Relaxed structures from a DFT study of Pd on Ru's site at the coherent twin boundary on (10-12) in Ru (P63/mmc)

They can include metastable forms and reference structures, such as a clean host or a free molecule. Learned potentials proposed many of the starting structures, and made any amorphous part.

A guest at one site (PdRu263), relaxed in r2SCAN:
264
Lattice="8.1128 -6.3332 0 8.1128 6.3332 0 0 0 34.8499" pbc="T T T"
Ru 2.705 -0.399 0.458
Ru 5.409 -0.398 0.459
Ru 8.113 -0.398 0.46
Ru 10.817 -0.398 0.46
Ru 13.521 -0.398 0.459
Ru 8.112 5.935 0.458
Ru 5.409 -4.146 0.978
Ru 8.113 -4.15 0.977
Ru 10.817 -4.15 0.977
Ru 5.408 2.187 0.978
Ru 8.113 2.186 0.979
Ru 10.817 2.186 0.979
Ru 4.056 -2.138 2.017
Ru 6.762 -2.139 2.016
Ru 9.465 -2.136 2.019
Ru 12.168 -2.139 2.016
Ru 6.762 4.195 2.017
Ru 9.465 4.192 2.016
Ru 1.352 0.457 2.56
Ru 4.055 0.453 2.554
Ru 6.761 0.455 2.559
Ru 9.465 0.456 2.561
Ru 12.169 0.455 2.559
Ru 14.875 0.453 2.554
Ru 5.407 -3.859 3.614
Ru 8.115 -3.86 3.615
Ru 10.815 -3.86 3.615
Ru 5.41 2.474 3.614
Ru 8.112 2.473 3.613
Ru 10.818 2.473 3.613
Ru 2.704 -1.272 4.108
Ru 5.408 -1.268 4.106
Ru 8.109 -1.273 4.107
Ru 10.821 -1.273 4.107
Ru 13.521 -1.268 4.106
Ru 8.113 5.061 4.108
Ru 1.352 0.717 5.187
Ru 4.056 0.722 5.188
Ru 6.762 0.719 5.188
Ru 9.465 0.715 5.201
Ru 12.168 0.719 5.188
Ru 14.874 0.722 5.188
Ru 4.053 -3.036 5.727
Ru 6.759 -3.035 5.713
Ru 9.465 -3.029 5.731
Ru 12.171 -3.035 5.713
Ru 6.764 3.297 5.727
Ru 9.465 3.299 5.718
Ru 2.705 -1.035 6.692
Ru 5.403 -1.037 6.681
Ru 8.099 -1.046 6.668
Ru 10.831 -1.046 6.668
Ru 13.526 -1.037 6.681
Ru 8.112 5.298 6.692
Ru 8.111 -4.65 7.329
Ru 2.706 1.683 7.329
Ru 5.405 1.699 7.33
Ru 8.094 1.71 7.318
Ru 10.836 1.71 7.318
Ru 13.525 1.699 7.33
Ru 9.465 -2.792 8.64
Ru 4.062 -2.744 8.64
Ru 6.775 -2.745 8.64
Ru 12.154 -2.745 8.64
Ru 1.352 -0.163 8.64
Ru 4.074 -0.159 8.64
Ru 6.738 -0.159 8.64
Ru 12.192 -0.159 8.64
Ru 14.856 -0.159 8.64
Pd 9.465 -0.141 8.64
Ru 6.755 3.589 8.64
Ru 9.465 3.592 8.64
Ru 5.405 1.699 9.949
Ru 13.525 1.699 9.949
Ru 8.111 -4.65 9.95
Ru 2.706 1.683 9.95
Ru 8.094 1.71 9.962
Ru 10.836 1.71 9.962
Ru 2.705 -1.035 10.588
Ru 5.403 -1.037 10.598
Ru 8.099 -1.046 10.611
Ru 10.831 -1.046 10.611
Ru 13.526 -1.037 10.598
Ru 8.112 5.298 10.588
Ru 9.465 -3.029 11.548
Ru 4.053 -3.036 11.552
Ru 6.759 -3.035 11.566
Ru 12.171 -3.035 11.566
Ru 6.764 3.297 11.552
Ru 9.465 3.299 11.561
Ru 1.352 0.717 12.092
Ru 4.056 0.722 12.092
Ru 6.762 0.719 12.092
Ru 9.465 0.715 12.078
Ru 12.168 0.719 12.092
Ru 14.874 0.722 12.092
Ru 2.704 -1.272 13.171
Ru 5.408 -1.268 13.173
Ru 8.109 -1.273 13.172
Ru 10.821 -1.273 13.172
Ru 13.521 -1.268 13.173
Ru 8.113 5.061 13.171
Ru 5.407 -3.859 13.665
Ru 8.115 -3.86 13.664
Ru 10.815 -3.86 13.664
Ru 5.41 2.474 13.665
Ru 8.112 2.473 13.666
Ru 10.818 2.473 13.666
Ru 1.352 0.457 14.719
Ru 4.055 0.453 14.726
Ru 6.761 0.455 14.72
Ru 9.465 0.456 14.718
Ru 12.169 0.455 14.72
Ru 14.875 0.453 14.726
Ru 4.056 -2.138 15.262
Ru 6.762 -2.139 15.263
Ru 9.465 -2.136 15.26
Ru 12.168 -2.139 15.263
Ru 6.762 4.195 15.262
Ru 9.465 4.192 15.263
Ru 5.409 -4.146 16.301
Ru 8.113 -4.15 16.303
Ru 10.817 -4.15 16.303
Ru 5.408 2.187 16.301
Ru 8.113 2.186 16.3
Ru 10.817 2.186 16.3
Ru 2.705 -0.399 16.821
Ru 5.409 -0.398 16.82
Ru 8.113 -0.398 16.819
Ru 10.817 -0.398 16.819
Ru 13.521 -0.398 16.82
Ru 8.112 5.935 16.821
Ru 4.057 -2.418 17.886
Ru 6.761 -2.417 17.886
Ru 9.465 -2.418 17.885
Ru 12.169 -2.417 17.886
Ru 6.761 3.915 17.886
Ru 9.465 3.919 17.883
Ru 6.761 -5.002 18.405
Ru 9.465 -5.001 18.405
Ru 4.056 1.331 18.405
Ru 6.761 1.333 18.404
Ru 9.465 1.332 18.405
Ru 12.169 1.333 18.404
Ru 2.704 -0.677 19.443
Ru 5.409 -0.676 19.442
Ru 8.113 -0.677 19.442
Ru 10.817 -0.677 19.442
Ru 13.521 -0.676 19.442
Ru 8.113 5.656 19.443
Ru 5.408 -3.27 19.983
Ru 8.113 -3.27 19.984
Ru 10.817 -3.27 19.984
Ru 5.409 3.063 19.983
Ru 8.113 3.063 19.983
Ru 10.817 3.063 19.983
Ru 1.352 1.045 21.041
Ru 4.057 1.046 21.041
Ru 6.761 1.044 21.041
Ru 9.465 1.046 21.041
Ru 12.169 1.044 21.041
Ru 14.873 1.046 21.041
Ru 4.056 -1.544 21.535
Ru 6.761 -1.544 21.534
Ru 9.465 -1.544 21.535
Ru 12.169 -1.544 21.534
Ru 6.761 4.789 21.535
Ru 9.465 4.789 21.535
Ru 5.409 -3.534 22.614
Ru 8.113 -3.534 22.614
Ru 10.817 -3.534 22.614
Ru 5.408 2.799 22.614
Ru 8.113 2.799 22.614
Ru 10.817 2.799 22.614
Ru 8.113 -6.115 23.145
Ru 2.704 0.218 23.145
Ru 5.409 0.218 23.145
Ru 8.112 0.218 23.145
Ru 10.818 0.218 23.145
Ru 13.521 0.218 23.145
Ru 4.057 -1.779 24.114
Ru 6.761 -1.78 24.114
Ru 9.465 -1.779 24.114
Ru 12.169 -1.78 24.114
Ru 6.761 4.554 24.114
Ru 9.465 4.553 24.114
Ru 6.761 -4.509 24.755
Ru 9.465 -4.51 24.756
Ru 4.056 1.825 24.755
Ru 6.761 1.824 24.756
Ru 9.465 1.825 24.755
Ru 12.169 1.824 24.756
Ru 5.408 -2.657 26.065
Ru 8.113 -2.657 26.065
Ru 10.816 -2.657 26.065
Ru 2.704 -0.067 26.065
Ru 5.409 -0.067 26.065
Ru 8.113 -0.067 26.065
Ru 10.817 -0.067 26.065
Ru 13.521 -0.067 26.065
Ru 5.409 3.677 26.065
Ru 8.112 3.677 26.065
Ru 10.818 3.677 26.065
Ru 8.113 6.266 26.065
Ru 6.761 -4.509 27.374
Ru 9.465 -4.51 27.373
Ru 4.056 1.825 27.374
Ru 6.761 1.824 27.373
Ru 9.465 1.825 27.375
Ru 12.169 1.824 27.373
Ru 4.057 -1.779 28.015
Ru 6.761 -1.78 28.015
Ru 9.465 -1.779 28.016
Ru 12.169 -1.78 28.015
Ru 6.761 4.554 28.015
Ru 9.465 4.553 28.015
Ru 8.113 -6.115 28.984
Ru 2.704 0.218 28.984
Ru 5.409 0.218 28.984
Ru 8.112 0.218 28.984
Ru 10.818 0.218 28.984
Ru 13.521 0.218 28.984
Ru 5.409 -3.534 29.515
Ru 8.113 -3.534 29.515
Ru 10.817 -3.534 29.515
Ru 5.408 2.799 29.515
Ru 8.113 2.799 29.515
Ru 10.817 2.799 29.515
Ru 4.056 -1.544 30.594
Ru 6.761 -1.544 30.595
Ru 9.465 -1.544 30.595
Ru 12.169 -1.544 30.595
Ru 6.761 4.789 30.594
Ru 9.465 4.789 30.594
Ru 1.352 1.045 31.088
Ru 4.057 1.046 31.089
Ru 6.761 1.044 31.088
Ru 9.465 1.046 31.088
Ru 12.169 1.044 31.088
Ru 14.873 1.046 31.089
Ru 5.408 -3.27 32.146
Ru 8.113 -3.27 32.145
Ru 10.817 -3.27 32.145
Ru 5.409 3.063 32.146
Ru 8.113 3.063 32.146
Ru 10.817 3.063 32.146
Ru 2.704 -0.677 32.686
Ru 5.409 -0.676 32.687
Ru 8.113 -0.677 32.687
Ru 10.817 -0.677 32.687
Ru 13.521 -0.676 32.687
Ru 8.113 5.656 32.686
Ru 6.761 -5.002 33.724
Ru 9.465 -5.001 33.724
Ru 4.056 1.331 33.724
Ru 6.761 1.333 33.725
Ru 9.465 1.332 33.724
Ru 12.169 1.333 33.725
Ru 4.057 -2.418 34.243
Ru 6.761 -2.417 34.244
Ru 9.465 -2.418 34.245
Ru 12.169 -2.417 34.244
Ru 6.761 3.915 34.243
Ru 9.465 3.919 34.246

A guest at one site (PdRu263), relaxed in r2SCAN:
264
Lattice="8.1128 -6.3332 0 8.1128 6.3332 0 0 0 34.8499" pbc="T T T"
Ru 2.704 -0.4 0.455
Ru 5.408 -0.397 0.457
Ru 8.112 -0.397 0.458
Ru 10.818 -0.397 0.458
Ru 13.522 -0.397 0.457
Ru 8.113 5.933 0.455
Ru 5.409 -4.146 0.978
Ru 8.113 -4.148 0.974
Ru 10.817 -4.148 0.974
Ru 5.408 2.187 0.978
Ru 8.112 2.185 0.974
Ru 10.818 2.185 0.974
Ru 4.056 -2.139 2.013
Ru 6.759 -2.138 2.013
Ru 9.465 -2.137 2.013
Ru 12.171 -2.138 2.013
Ru 6.761 4.194 2.013
Ru 9.465 4.197 2.017
Ru 1.352 0.455 2.554
Ru 4.058 0.457 2.557
Ru 6.759 0.455 2.556
Ru 9.465 0.457 2.555
Ru 12.17 0.455 2.556
Ru 14.872 0.457 2.557
Ru 5.411 -3.859 3.613
Ru 8.112 -3.862 3.607
Ru 10.818 -3.862 3.607
Ru 5.406 2.475 3.613
Ru 8.113 2.473 3.61
Ru 10.817 2.473 3.61
Ru 2.706 -1.272 4.106
Ru 5.409 -1.27 4.108
Ru 8.112 -1.273 4.101
Ru 10.818 -1.273 4.101
Ru 13.521 -1.27 4.108
Ru 8.111 5.062 4.106
Ru 1.352 0.72 5.182
Ru 4.058 0.722 5.188
Ru 6.765 0.715 5.19
Ru 9.465 0.723 5.184
Ru 12.164 0.715 5.19
Ru 14.871 0.722 5.188
Ru 4.058 -3.034 5.715
Ru 6.765 -3.031 5.723
Ru 9.465 -3.042 5.693
Ru 12.165 -3.031 5.723
Ru 6.759 3.299 5.715
Ru 9.465 3.308 5.722
Ru 2.704 -1.037 6.686
Ru 5.411 -1.039 6.689
Ru 8.117 -1.022 6.677
Ru 10.813 -1.022 6.677
Ru 13.519 -1.039 6.689
Ru 8.113 5.297 6.686
Ru 8.102 -4.678 7.3
Ru 2.715 1.656 7.3
Ru 5.411 1.69 7.329
Ru 8.11 1.699 7.33
Ru 10.82 1.699 7.33
Ru 13.519 1.69 7.329
Ru 4.067 -2.754 8.64
Ru 6.735 -2.756 8.64
Ru 12.195 -2.756 8.64
Pd 9.465 -2.714 8.64
Ru 1.352 -0.162 8.64
Ru 4.062 -0.166 8.64
Ru 6.766 -0.165 8.64
Ru 12.164 -0.165 8.64
Ru 14.868 -0.166 8.64
Ru 9.465 -0.126 8.64
Ru 6.75 3.579 8.64
Ru 9.465 3.589 8.64
Ru 5.411 1.69 9.95
Ru 8.11 1.699 9.95
Ru 10.82 1.699 9.95
Ru 13.519 1.69 9.95
Ru 8.102 -4.678 9.979
Ru 2.715 1.656 9.979
Ru 2.704 -1.037 10.593
Ru 5.411 -1.039 10.591
Ru 8.117 -1.022 10.603
Ru 10.813 -1.022 10.603
Ru 13.519 -1.039 10.591
Ru 8.113 5.297 10.593
Ru 4.058 -3.034 11.564
Ru 6.765 -3.031 11.557
Ru 9.465 -3.042 11.586
Ru 12.165 -3.031 11.557
Ru 6.759 3.299 11.564
Ru 9.465 3.308 11.557
Ru 1.352 0.72 12.097
Ru 4.058 0.722 12.091
Ru 6.765 0.715 12.09
Ru 9.465 0.723 12.095
Ru 12.164 0.715 12.09
Ru 14.871 0.722 12.091
Ru 2.706 -1.272 13.173
Ru 5.409 -1.27 13.172
Ru 8.112 -1.273 13.178
Ru 10.818 -1.273 13.178
Ru 13.521 -1.27 13.172
Ru 8.111 5.062 13.173
Ru 5.411 -3.859 13.666
Ru 8.112 -3.862 13.672
Ru 10.818 -3.862 13.672
Ru 5.406 2.475 13.666
Ru 8.113 2.473 13.67
Ru 10.817 2.473 13.67
Ru 1.352 0.455 14.726
Ru 4.058 0.457 14.722
Ru 6.759 0.455 14.723
Ru 9.465 0.457 14.724
Ru 12.17 0.455 14.723
Ru 14.872 0.457 14.722
Ru 4.056 -2.139 15.266
Ru 6.759 -2.138 15.266
Ru 9.465 -2.137 15.267
Ru 12.171 -2.138 15.266
Ru 6.761 4.194 15.266
Ru 9.465 4.197 15.262
Ru 5.409 -4.146 16.302
Ru 8.113 -4.148 16.305
Ru 10.817 -4.148 16.305
Ru 5.408 2.187 16.302
Ru 8.112 2.185 16.305
Ru 10.818 2.185 16.305
Ru 2.704 -0.4 16.824
Ru 5.408 -0.397 16.822
Ru 8.112 -0.397 16.821
Ru 10.818 -0.397 16.821
Ru 13.522 -0.397 16.822
Ru 8.113 5.933 16.824
Ru 4.057 -2.416 17.887
Ru 6.761 -2.417 17.889
Ru 9.465 -2.417 17.888
Ru 12.169 -2.417 17.889
Ru 6.76 3.917 17.887
Ru 9.465 3.917 17.887
Ru 6.76 -5.001 18.407
Ru 9.465 -5.002 18.408
Ru 4.057 1.332 18.407
Ru 6.76 1.333 18.407
Ru 9.465 1.334 18.404
Ru 12.169 1.333 18.407
Ru 2.705 -0.676 19.445
Ru 5.409 -0.677 19.445
Ru 8.113 -0.677 19.445
Ru 10.817 -0.677 19.445
Ru 13.521 -0.677 19.445
Ru 8.113 5.657 19.445
Ru 5.409 -3.27 19.985
Ru 8.113 -3.27 19.986
Ru 10.817 -3.27 19.986
Ru 5.408 3.063 19.985
Ru 8.113 3.064 19.985
Ru 10.817 3.064 19.985
Ru 1.352 1.046 21.042
Ru 4.057 1.045 21.043
Ru 6.761 1.046 21.042
Ru 9.465 1.045 21.042
Ru 12.169 1.046 21.042
Ru 14.873 1.045 21.043
Ru 4.057 -1.543 21.536
Ru 6.761 -1.544 21.536
Ru 9.465 -1.544 21.536
Ru 12.169 -1.544 21.536
Ru 6.761 4.79 21.536
Ru 9.465 4.79 21.536
Ru 5.409 -3.534 22.615
Ru 8.113 -3.534 22.615
Ru 10.817 -3.534 22.615
Ru 5.409 2.8 22.615
Ru 8.113 2.799 22.615
Ru 10.817 2.799 22.615
Ru 8.113 -6.115 23.147
Ru 2.704 0.218 23.147
Ru 5.409 0.218 23.146
Ru 8.113 0.218 23.147
Ru 10.817 0.218 23.147
Ru 13.521 0.218 23.146
Ru 4.056 -1.779 24.115
Ru 6.761 -1.778 24.115
Ru 9.465 -1.779 24.115
Ru 12.169 -1.778 24.115
Ru 6.761 4.554 24.115
Ru 9.465 4.554 24.115
Ru 6.76 -4.509 24.756
Ru 9.465 -4.508 24.755
Ru 4.057 1.824 24.756
Ru 6.761 1.826 24.755
Ru 9.465 1.825 24.756
Ru 12.169 1.826 24.755
Ru 5.409 -2.656 26.065
Ru 8.113 -2.657 26.065
Ru 10.817 -2.657 26.065
Ru 2.704 -0.067 26.065
Ru 5.409 -0.067 26.065
Ru 8.113 -0.068 26.065
Ru 10.817 -0.068 26.065
Ru 13.521 -0.067 26.065
Ru 5.408 3.677 26.065
Ru 8.113 3.677 26.065
Ru 10.817 3.677 26.065
Ru 8.113 6.266 26.065
Ru 6.76 -4.509 27.373
Ru 9.465 -4.508 27.374
Ru 4.057 1.824 27.373
Ru 6.761 1.826 27.374
Ru 9.465 1.825 27.373
Ru 12.169 1.826 27.374
Ru 4.056 -1.779 28.014
Ru 6.761 -1.778 28.015
Ru 9.465 -1.779 28.014
Ru 12.169 -1.778 28.015
Ru 6.761 4.554 28.014
Ru 9.465 4.554 28.014
Ru 8.113 -6.115 28.982
Ru 2.704 0.218 28.982
Ru 5.409 0.218 28.983
Ru 8.113 0.218 28.982
Ru 10.817 0.218 28.982
Ru 13.521 0.218 28.983
Ru 5.409 -3.534 29.514
Ru 8.113 -3.534 29.514
Ru 10.817 -3.534 29.514
Ru 5.409 2.8 29.514
Ru 8.113 2.799 29.514
Ru 10.817 2.799 29.514
Ru 4.057 -1.543 30.593
Ru 6.761 -1.544 30.593
Ru 9.465 -1.544 30.593
Ru 12.169 -1.544 30.593
Ru 6.761 4.79 30.593
Ru 9.465 4.79 30.593
Ru 1.352 1.046 31.087
Ru 4.057 1.045 31.087
Ru 6.761 1.046 31.087
Ru 9.465 1.045 31.087
Ru 12.169 1.046 31.087
Ru 14.873 1.045 31.087
Ru 5.409 -3.27 32.144
Ru 8.113 -3.27 32.143
Ru 10.817 -3.27 32.143
Ru 5.408 3.063 32.144
Ru 8.113 3.064 32.145
Ru 10.817 3.064 32.145
Ru 2.705 -0.676 32.684
Ru 5.409 -0.677 32.684
Ru 8.113 -0.677 32.684
Ru 10.817 -0.677 32.684
Ru 13.521 -0.677 32.684
Ru 8.113 5.657 32.684
Ru 6.76 -5.001 33.722
Ru 9.465 -5.002 33.721
Ru 4.057 1.332 33.722
Ru 6.76 1.333 33.722
Ru 9.465 1.334 33.725
Ru 12.169 1.333 33.722
Ru 4.057 -2.416 34.242
Ru 6.761 -2.417 34.24
Ru 9.465 -2.417 34.241
Ru 12.169 -2.417 34.24
Ru 6.76 3.917 34.242
Ru 9.465 3.917 34.242

A guest at one site (PdRu263), relaxed in r2SCAN:
264
Lattice="8.1128 -6.3332 0 8.1128 6.3332 0 0 0 34.8499" pbc="T T T"
Ru 2.704 -0.405 0.458
Ru 5.408 -0.403 0.46
Ru 8.113 -0.404 0.458
Ru 10.818 -0.403 0.46
Ru 13.522 -0.405 0.458
Ru 8.113 5.931 0.46
Ru 5.408 -4.154 0.976
Ru 8.113 -4.152 0.975
Ru 10.817 -4.154 0.976
Ru 5.41 2.179 0.975
Ru 8.113 2.181 0.979
Ru 10.816 2.179 0.975
Ru 4.058 -2.145 2.014
Ru 6.761 -2.145 2.013
Ru 9.464 -2.145 2.013
Ru 12.168 -2.145 2.014
Ru 6.761 4.189 2.014
Ru 9.465 4.189 2.014
Ru 1.355 0.449 2.555
Ru 6.76 0.447 2.556
Ru 9.466 0.447 2.556
Ru 14.871 0.449 2.555
Ru 4.057 0.453 2.555
Ru 12.169 0.453 2.555
Ru 5.404 -3.867 3.606
Ru 8.113 -3.869 3.606
Ru 10.822 -3.867 3.606
Ru 5.412 2.468 3.615
Ru 8.113 2.463 3.615
Ru 10.814 2.468 3.615
Ru 2.707 -1.276 4.105
Ru 5.413 -1.284 4.118
Ru 8.113 -1.274 4.109
Ru 10.813 -1.284 4.118
Ru 13.519 -1.276 4.105
Ru 8.113 5.049 4.11
Ru 1.356 0.696 5.172
Ru 4.059 0.712 5.187
Ru 6.76 0.711 5.193
Ru 9.465 0.711 5.193
Ru 12.167 0.712 5.187
Ru 14.87 0.696 5.172
Ru 4.056 -3.035 5.712
Ru 6.744 -3.032 5.686
Ru 9.482 -3.032 5.686
Ru 12.17 -3.035 5.712
Ru 6.761 3.292 5.715
Ru 9.464 3.292 5.715
Ru 8.113 -1.059 6.693
Ru 2.702 -1.036 6.683
Ru 5.414 -1.046 6.698
Ru 10.812 -1.046 6.698
Ru 13.524 -1.036 6.683
Ru 8.113 5.271 6.683
Pd 8.113 -4.614 7.32
Ru 2.729 1.709 7.33
Ru 5.395 1.699 7.334
Ru 8.113 1.702 7.338
Ru 10.831 1.699 7.334
Ru 13.496 1.709 7.33
Ru 4.056 -2.745 8.649
Ru 12.17 -2.745 8.649
Ru 1.361 -0.156 8.639
Ru 4.053 -0.157 8.636
Ru 12.173 -0.157 8.636
Ru 14.865 -0.156 8.639
Ru 6.765 -0.139 8.639
Ru 9.461 -0.139 8.639
Ru 6.757 3.586 8.645
Ru 9.468 3.586 8.645
Ru 6.753 -2.696 8.721
Ru 9.473 -2.696 8.721
Ru 8.113 -4.682 9.999
Ru 2.704 1.696 9.953
Ru 5.407 1.693 9.957
Ru 8.113 1.703 9.953
Ru 10.819 1.693 9.957
Ru 13.521 1.696 9.953
Ru 2.702 -1.029 10.588
Ru 5.416 -1.031 10.584
Ru 8.113 -1.025 10.593
Ru 10.81 -1.031 10.584
Ru 13.523 -1.029 10.588
Ru 8.113 5.306 10.586
Ru 4.057 -3.026 11.561
Ru 6.761 -3.025 11.56
Ru 9.465 -3.025 11.56
Ru 12.169 -3.026 11.561
Ru 6.759 3.308 11.559
Ru 9.467 3.308 11.559
Ru 1.352 0.724 12.101
Ru 4.052 0.728 12.094
Ru 6.759 0.728 12.096
Ru 9.467 0.728 12.096
Ru 12.174 0.728 12.094
Ru 14.873 0.724 12.101
Ru 2.705 -1.265 13.168
Ru 5.408 -1.266 13.165
Ru 8.113 -1.263 13.17
Ru 10.818 -1.266 13.165
Ru 13.521 -1.265 13.168
Ru 8.113 5.064 13.172
Ru 5.409 -3.855 13.666
Ru 8.113 -3.852 13.667
Ru 10.817 -3.855 13.666
Ru 5.409 2.476 13.666
Ru 8.113 2.48 13.662
Ru 10.817 2.476 13.666
Ru 1.352 0.458 14.724
Ru 4.057 0.458 14.724
Ru 6.76 0.459 14.723
Ru 9.465 0.459 14.723
Ru 12.169 0.458 14.724
Ru 14.874 0.458 14.724
Ru 4.056 -2.133 15.263
Ru 6.76 -2.134 15.263
Ru 9.466 -2.134 15.263
Ru 12.169 -2.133 15.263
Ru 6.761 4.198 15.264
Ru 9.464 4.198 15.264
Ru 5.409 -4.143 16.301
Ru 8.113 -4.143 16.301
Ru 10.817 -4.143 16.301
Ru 5.408 2.191 16.3
Ru 8.113 2.188 16.303
Ru 10.817 2.191 16.3
Ru 2.705 -0.394 16.819
Ru 5.409 -0.394 16.819
Ru 8.113 -0.391 16.818
Ru 10.817 -0.394 16.819
Ru 13.521 -0.394 16.819
Ru 8.113 5.938 16.821
Ru 4.056 -2.415 17.887
Ru 6.761 -2.414 17.885
Ru 9.465 -2.414 17.885
Ru 12.169 -2.415 17.887
Ru 6.76 3.919 17.886
Ru 9.465 3.919 17.886
Ru 6.761 -4.999 18.406
Ru 9.465 -4.999 18.406
Ru 4.057 1.335 18.405
Ru 6.761 1.334 18.405
Ru 9.465 1.334 18.405
Ru 12.169 1.335 18.405
Ru 2.704 -0.674 19.443
Ru 5.409 -0.674 19.442
Ru 8.113 -0.674 19.444
Ru 10.817 -0.674 19.442
Ru 13.521 -0.674 19.443
Ru 8.113 5.659 19.443
Ru 5.409 -3.268 19.983
Ru 8.113 -3.267 19.983
Ru 10.817 -3.268 19.983
Ru 5.408 3.066 19.983
Ru 8.113 3.066 19.983
Ru 10.817 3.066 19.983
Ru 1.352 1.047 21.04
Ru 4.056 1.047 21.041
Ru 6.761 1.047 21.04
Ru 9.465 1.047 21.04
Ru 12.169 1.047 21.041
Ru 14.874 1.047 21.04
Ru 4.057 -1.542 21.535
Ru 6.761 -1.543 21.535
Ru 9.465 -1.543 21.535
Ru 12.169 -1.542 21.535
Ru 6.761 4.791 21.535
Ru 9.465 4.791 21.535
Ru 5.409 -3.532 22.613
Ru 8.113 -3.532 22.614
Ru 10.817 -3.532 22.613
Ru 5.408 2.801 22.614
Ru 8.113 2.801 22.613
Ru 10.817 2.801 22.614
Ru 8.113 -6.113 23.144
Ru 2.704 0.219 23.145
Ru 5.409 0.22 23.144
Ru 8.113 0.219 23.145
Ru 10.817 0.22 23.144
Ru 13.522 0.219 23.145
Ru 4.057 -1.778 24.114
Ru 6.761 -1.779 24.113
Ru 9.465 -1.779 24.113
Ru 12.169 -1.778 24.114
Ru 6.761 4.555 24.114
Ru 9.465 4.555 24.114
Ru 6.761 -4.51 24.755
Ru 9.465 -4.51 24.755
Ru 4.056 1.824 24.755
Ru 6.761 1.824 24.755
Ru 9.465 1.824 24.755
Ru 12.169 1.824 24.755
Ru 5.408 -2.657 26.063
Ru 8.113 -2.657 26.063
Ru 10.817 -2.657 26.063
Ru 2.704 -0.068 26.063
Ru 5.409 -0.068 26.065
Ru 8.113 -0.068 26.063
Ru 10.817 -0.068 26.065
Ru 13.521 -0.068 26.063
Ru 5.409 3.676 26.063
Ru 8.113 3.676 26.063
Ru 10.817 3.676 26.063
Ru 8.113 6.265 26.065
Ru 6.76 -4.51 27.373
Ru 9.465 -4.51 27.373
Ru 4.056 1.823 27.373
Ru 6.761 1.823 27.373
Ru 9.465 1.823 27.373
Ru 12.169 1.823 27.373
Ru 4.056 -1.783 28.014
Ru 6.761 -1.783 28.014
Ru 9.465 -1.783 28.014
Ru 12.169 -1.783 28.014
Ru 6.761 4.551 28.014
Ru 9.465 4.551 28.014
Ru 8.113 -6.118 28.982
Ru 2.704 0.215 28.983
Ru 5.409 0.215 28.982
Ru 8.113 0.215 28.983
Ru 10.817 0.215 28.982
Ru 13.521 0.215 28.983
Ru 5.409 -3.538 29.513
Ru 8.113 -3.537 29.513
Ru 10.817 -3.538 29.513
Ru 5.408 2.796 29.514
Ru 8.113 2.795 29.513
Ru 10.817 2.796 29.514
Ru 4.057 -1.548 30.593
Ru 6.761 -1.548 30.593
Ru 9.465 -1.548 30.593
Ru 12.169 -1.548 30.593
Ru 6.761 4.785 30.593
Ru 9.465 4.785 30.593
Ru 1.352 1.04 31.087
Ru 4.056 1.041 31.087
Ru 6.761 1.041 31.087
Ru 9.465 1.041 31.087
Ru 12.169 1.041 31.087
Ru 14.874 1.04 31.087
Ru 5.409 -3.273 32.145
Ru 8.113 -3.274 32.144
Ru 10.817 -3.273 32.145
Ru 5.408 3.059 32.144
Ru 8.113 3.06 32.144
Ru 10.817 3.059 32.144
Ru 2.704 -0.681 32.685
Ru 5.409 -0.681 32.686
Ru 8.113 -0.678 32.687
Ru 10.817 -0.681 32.686
Ru 13.521 -0.681 32.685
Ru 8.113 5.652 32.686
Ru 6.761 -5.007 33.721
Ru 9.465 -5.007 33.721
Ru 4.057 1.327 33.721
Ru 6.761 1.326 33.721
Ru 9.465 1.326 33.721
Ru 12.169 1.327 33.721
Ru 4.056 -2.422 34.241
Ru 6.76 -2.422 34.241
Ru 9.465 -2.422 34.241
Ru 12.169 -2.422 34.241
Ru 6.761 3.909 34.241
Ru 9.465 3.909 34.241
